Relaxed structures: Pmn21 Cu3AsS4(010) on R-3m GaGeTe(0001)

2 cells of Cu3AsS4(010) on 6 of GaGeTe(0001), with [100] along [10-10]; the film is strained by −0.4% and −4.3% in the plane and +2.5% along its normal. The learned potential PET-MAD placed the film on the substrate, for up to three pairs of terminations. DFT then relaxed up to 6 Å on each side of the interface, with the rest of the substrate held and the rest of the film rigid, and the same atoms of each slab alone.

The interface (16 As, 48 Cu, 24 Ga, 24 Ge, 64 S and 24 Te atoms), relaxed in r2SCAN+rVV10:
200
Lattice="0 7.0215 0 -12.1616 0 0 0 0 60.48" pbc="T T F"
Te -12.154 0.002 6.648
Te -8.1 0.002 6.648
Te -4.046 0.002 6.648
Te -10.127 3.513 6.648
Te -6.073 3.513 6.648
Te -2.019 3.513 6.648
Ga -10.128 1.173 7.905
Ga -6.074 1.173 7.905
Ga -2.021 1.173 7.905
Ga -12.155 4.684 7.905
Ga -8.101 4.684 7.905
Ga -4.047 4.684 7.905
Ge -10.134 1.17 10.328
Ge -6.08 1.17 10.328
Ge -2.026 1.17 10.328
Ge -8.107 4.681 10.328
Ge -4.053 4.681 10.328
Ge 0.001 4.681 10.328
Ge -8.108 2.341 11.14
Ge -4.054 2.341 11.14
Ge 0 2.341 11.14
Ge -10.135 5.851 11.14
Ge -6.081 5.851 11.14
Ge -2.027 5.851 11.14
Ga -8.108 2.341 13.564
Ga -4.054 2.341 13.564
Ga 0 2.341 13.564
Ga -10.135 5.851 13.564
Ga -6.081 5.851 13.564
Ga -2.027 5.851 13.564
Te -8.108 0 14.824
Te -4.054 0 14.824
Te 0 0 14.824
Te -10.135 3.511 14.824
Te -6.081 3.511 14.824
Te -2.027 3.511 14.824
Te -8.108 2.341 18.39
Te -4.054 2.341 18.39
Te 0 2.341 18.39
Te -10.135 5.851 18.39
Te -6.081 5.851 18.39
Te -2.027 5.851 18.39
Ga -8.108 0 19.65
Ga -4.054 0 19.65
Ga 0 0 19.65
Ga -10.135 3.511 19.65
Ga -6.081 3.511 19.65
Ga -2.027 3.511 19.65
Ge -8.108 0 22.074
Ge -4.054 0 22.074
Ge 0 0 22.074
Ge -10.135 3.511 22.074
Ge -6.081 3.511 22.074
Ge -2.027 3.511 22.074
Ge -10.135 1.173 22.872
Ge -6.084 1.162 22.864
Ge -2.024 1.164 22.873
Ge -8.104 4.67 22.862
Ge -4.054 4.678 22.873
Ge -0.004 4.668 22.861
Ga -10.132 1.188 25.3
Ga -6.106 1.155 25.286
Ga -2.012 1.154 25.303
Ga -8.094 4.669 25.281
Ga -4.055 4.704 25.302
Ga -0.016 4.672 25.28
Te -4.068 2.336 26.5
Te -10.138 5.846 26.471
Te -8.098 2.341 26.581
Te -0.005 2.342 26.59
Te -6.095 5.847 26.569
Te -2.014 5.842 26.572
S -3.962 0.589 29.53
S -3.962 4.114 29.536
S -10.056 0.632 29.605
S -10.056 4.072 29.603
Cu -12.131 0.694 30.224
Cu -6.021 0.689 30.217
Cu -12.13 4.008 30.226
Cu -6.022 4.016 30.217
S -7.151 5.863 30.615
S -1.069 5.862 30.627
As -9.393 5.863 30.71
As -3.311 5.863 30.713
Cu -3.459 2.35 30.831
Cu -9.486 2.353 30.922
S -7.226 2.353 31.005
S -1.182 2.351 31.014
Cu -6.344 5.865 32.745
S -10.177 5.864 32.822
S -4.094 5.864 32.826
Cu -0.265 5.864 32.756
S -4.109 2.353 33.009
S -10.195 2.354 33.061
As -6.343 2.353 33.061
As -0.271 2.352 33.062
Cu -9.323 0.534 34.046
Cu -3.248 0.551 34.043
Cu -9.324 4.172 34.048
Cu -3.249 4.155 34.045
S -7.082 0.536 34.111
S -1.006 0.537 34.116
S -7.082 4.171 34.11
S -1.007 4.169 34.115
S -10.13 0.603 36.161
Cu -6.297 0.631 36.236
S -4.05 0.603 36.161
Cu -0.216 0.631 36.236
S -10.131 4.104 36.165
Cu -6.304 4.072 36.235
S -4.05 4.104 36.165
Cu -0.223 4.072 36.235
As -9.361 5.865 37.3
S -7.123 5.865 37.307
As -3.28 5.865 37.3
S -1.042 5.865 37.307
Cu -9.393 2.352 37.395
S -7.144 2.352 37.442
Cu -3.312 2.352 37.395
S -1.063 2.352 37.442
S -10.188 5.865 39.376
Cu -6.354 5.863 39.431
S -4.108 5.865 39.376
Cu -0.273 5.863 39.431
S -10.167 2.354 39.514
As -6.326 2.356 39.523
S -4.086 2.354 39.514
As -0.245 2.356 39.523
Cu -9.343 0.56 40.585
Cu -3.263 0.56 40.585
Cu -9.345 4.147 40.587
Cu -3.265 4.147 40.587
S -7.092 0.593 40.661
S -1.011 0.593 40.661
S -7.096 4.116 40.661
S -1.016 4.116 40.661
S -10.13 0.603 42.704
S -4.05 0.603 42.704
S -10.131 4.104 42.708
S -4.05 4.104 42.708
Cu -6.297 0.631 42.779
Cu -0.216 0.631 42.779
Cu -6.304 4.072 42.778
Cu -0.223 4.072 42.778
As -9.361 5.865 43.843
S -7.123 5.865 43.849
As -3.28 5.865 43.843
S -1.042 5.865 43.849
Cu -9.393 2.352 43.938
Cu -3.312 2.352 43.938
S -7.144 2.352 43.985
S -1.063 2.352 43.985
S -10.188 5.865 45.919
S -4.108 5.865 45.919
Cu -6.354 5.863 45.973
Cu -0.273 5.863 45.973
S -10.167 2.354 46.057
As -6.326 2.356 46.065
S -4.086 2.354 46.057
As -0.245 2.356 46.065
Cu -9.343 0.56 47.128
Cu -3.263 0.56 47.128
Cu -9.345 4.147 47.13
Cu -3.265 4.147 47.13
S -7.092 0.593 47.204
S -1.011 0.593 47.204
S -7.096 4.116 47.204
S -1.016 4.116 47.204
S -10.134 0.661 49.236
S -4.054 0.661 49.236
S -10.136 4.053 49.239
S -4.055 4.053 49.239
Cu -6.298 0.667 49.325
Cu -0.217 0.667 49.325
Cu -6.301 4.047 49.319
Cu -0.221 4.047 49.319
As -9.389 5.868 50.269
S -7.157 5.867 50.327
As -3.308 5.868 50.269
S -1.076 5.867 50.327
Cu -9.38 2.356 50.608
S -7.122 2.359 50.576
Cu -3.299 2.356 50.608
S -1.041 2.359 50.576
S -10.302 5.869 52.305
S -4.221 5.869 52.305
Cu -6.539 5.872 52.509
Cu -0.458 5.872 52.509
As -6.316 2.362 52.687
As -0.235 2.362 52.687
S -10.151 2.355 52.773
S -4.07 2.355 52.773
Cu -9.026 0.472 53.052
Cu -2.945 0.472 53.052
Cu -9.032 4.24 53.05
Cu -2.951 4.24 53.05
S -7.01 0.618 53.846
S -0.929 0.618 53.846
S -7.016 4.106 53.843
S -0.935 4.106 53.843

The strained slab of Pmn21 Cu3AsS4(010) alone (16 As, 48 Cu and 64 S atoms), relaxed in r2SCAN+rVV10:
128
Lattice="0 7.0215 0 -12.1616 0 0 0 0 38.4" pbc="T T F"
S -10.065 0.611 7.057
S -3.985 0.612 7.058
S -10.064 4.105 7.057
S -3.983 4.105 7.056
Cu -12.099 0.703 7.812
Cu -6.019 0.701 7.813
Cu -12.097 4.008 7.811
Cu -6.016 4.006 7.811
S -7.155 5.864 8.125
S -1.074 5.866 8.125
As -9.395 5.869 8.201
As -3.314 5.869 8.201
Cu -9.541 2.358 8.37
Cu -3.461 2.359 8.37
S -7.264 2.356 8.555
S -1.183 2.357 8.555
S -10.176 5.867 10.319
Cu -6.346 5.868 10.258
S -4.096 5.867 10.319
Cu -0.265 5.868 10.258
S -10.198 2.357 10.547
S -4.117 2.357 10.547
As -6.356 2.357 10.597
As -0.276 2.357 10.597
Cu -9.335 0.543 11.56
S -7.092 0.532 11.636
Cu -3.255 0.543 11.56
S -1.011 0.532 11.635
Cu -9.337 4.169 11.563
S -7.093 4.181 11.635
Cu -3.256 4.169 11.563
S -1.012 4.181 11.635
S -10.14 0.605 13.679
S -4.059 0.605 13.679
S -10.14 4.106 13.683
S -4.059 4.106 13.683
Cu -6.306 0.633 13.754
Cu -0.225 0.633 13.754
Cu -6.313 4.073 13.753
Cu -0.232 4.073 13.753
As -9.37 5.866 14.818
S -7.132 5.867 14.825
As -3.29 5.866 14.818
S -1.051 5.867 14.825
Cu -9.402 2.353 14.913
Cu -3.321 2.353 14.913
S -7.153 2.353 14.96
S -1.072 2.353 14.96
S -10.198 5.867 16.893
Cu -6.363 5.865 16.948
S -4.117 5.867 16.893
Cu -0.282 5.865 16.948
S -10.176 2.356 17.032
As -6.335 2.358 17.04
S -4.095 2.356 17.032
As -0.255 2.358 17.04
Cu -9.353 0.562 18.103
Cu -3.272 0.562 18.103
Cu -9.355 4.148 18.105
Cu -3.274 4.148 18.105
S -7.101 0.595 18.179
S -1.02 0.595 18.179
S -7.106 4.118 18.179
S -1.025 4.118 18.179
S -10.14 0.605 20.222
S -4.059 0.605 20.222
S -10.14 4.106 20.225
S -4.059 4.106 20.225
Cu -6.306 0.633 20.297
Cu -0.225 0.633 20.297
Cu -6.313 4.073 20.296
Cu -0.232 4.073 20.296
As -9.37 5.866 21.361
S -7.132 5.867 21.367
As -3.29 5.866 21.361
S -1.051 5.867 21.367
Cu -9.402 2.353 21.456
S -7.153 2.353 21.503
Cu -3.321 2.353 21.456
S -1.072 2.353 21.503
S -10.198 5.867 23.436
S -4.117 5.867 23.436
Cu -6.363 5.865 23.491
Cu -0.282 5.865 23.491
S -10.176 2.356 23.575
As -6.335 2.358 23.583
S -4.095 2.356 23.575
As -0.255 2.358 23.583
Cu -9.353 0.562 24.646
Cu -3.272 0.562 24.646
Cu -9.355 4.148 24.647
Cu -3.274 4.148 24.647
S -7.101 0.595 24.721
S -1.02 0.595 24.721
S -7.106 4.118 24.721
S -1.025 4.118 24.721
S -10.144 0.663 26.753
Cu -6.307 0.668 26.843
S -4.063 0.663 26.753
Cu -0.226 0.668 26.843
Cu -6.311 4.049 26.837
Cu -0.23 4.049 26.837
S -10.145 4.055 26.757
S -4.064 4.055 26.757
As -9.399 5.87 27.787
S -7.166 5.869 27.845
As -3.318 5.87 27.787
S -1.086 5.869 27.845
Cu -9.389 2.358 28.125
S -7.131 2.361 28.093
Cu -3.309 2.358 28.125
S -1.05 2.361 28.093
S -10.311 5.871 29.823
S -4.23 5.871 29.823
Cu -6.549 5.874 30.026
Cu -0.468 5.874 30.026
As -6.325 2.364 30.205
As -0.244 2.364 30.205
S -10.161 2.356 30.291
S -4.08 2.356 30.291
Cu -9.035 0.473 30.569
Cu -2.954 0.473 30.569
Cu -9.041 4.241 30.568
Cu -2.96 4.241 30.568
S -7.019 0.62 31.364
S -0.938 0.62 31.364
S -7.025 4.108 31.361
S -0.945 4.108 31.361
